Relaxed crystal structures

HfWO4 (Cmmm), relaxed in r2SCAN:
{"group": "Cmmm", "cell": {"a": 6.678, "b": 6.68, "c": 3.239}, "sites": [["Hf", "2a", 0, 0, 0], ["W", "2c", 0.5, 0, 0.5], ["O", "4h", 0.198, 0, 0.5], ["O", "4i", 0, 0.3133, 0]]}

HfWO4 (P2/c), relaxed in r2SCAN:
{"group": "P2/c", "cell": {"a": 4.821, "b": 5.702, "c": 5.197, "beta": 93.52}, "sites": [["Hf", "2f", 0.5, 0.6612, 0.25], ["W", "2e", 0, 0.136, 0.25], ["O", "4g", 0.2313, 0.8748, 0.4199], ["O", "4g", 0.2679, 0.3736, 0.4031]]}

HfWO4 (P-1), relaxed in r2SCAN:
{"group": "P-1", "cell": {"a": 4.813, "b": 5.646, "c": 5.138, "alpha": 93.22, "beta": 95.74, "gamma": 88.21}, "sites": [["Hf", "2i", 0.4755, 0.6675, 0.2666], ["W", "2i", 0.0044, 0.1231, 0.2053], ["O", "2i", 0.2148, 0.8945, 0.4491], ["O", "2i", 0.7436, 0.8593, 0.0851], ["O", "2i", 0.2741, 0.3736, 0.3863], ["O", "2i", 0.7373, 0.3755, 0.1063]]}

Ba2Hf3O8 (C2/m), relaxed in r2SCAN:
{"group": "C2/m", "cell": {"a": 12.562, "b": 6.554, "c": 5.518, "beta": 110.3}, "sites": [["Ba", "4i", 0.2811, 0, 0.8342], ["Hf", "2a", 0, 0, 0], ["Hf", "4h", 0, 0.2614, 0.5], ["O", "4i", 0.0904, 0, 0.402], ["O", "4i", 0.3995, 0, 0.5269], ["O", "8j", 0.0947, 0.2154, 0.8857]]}
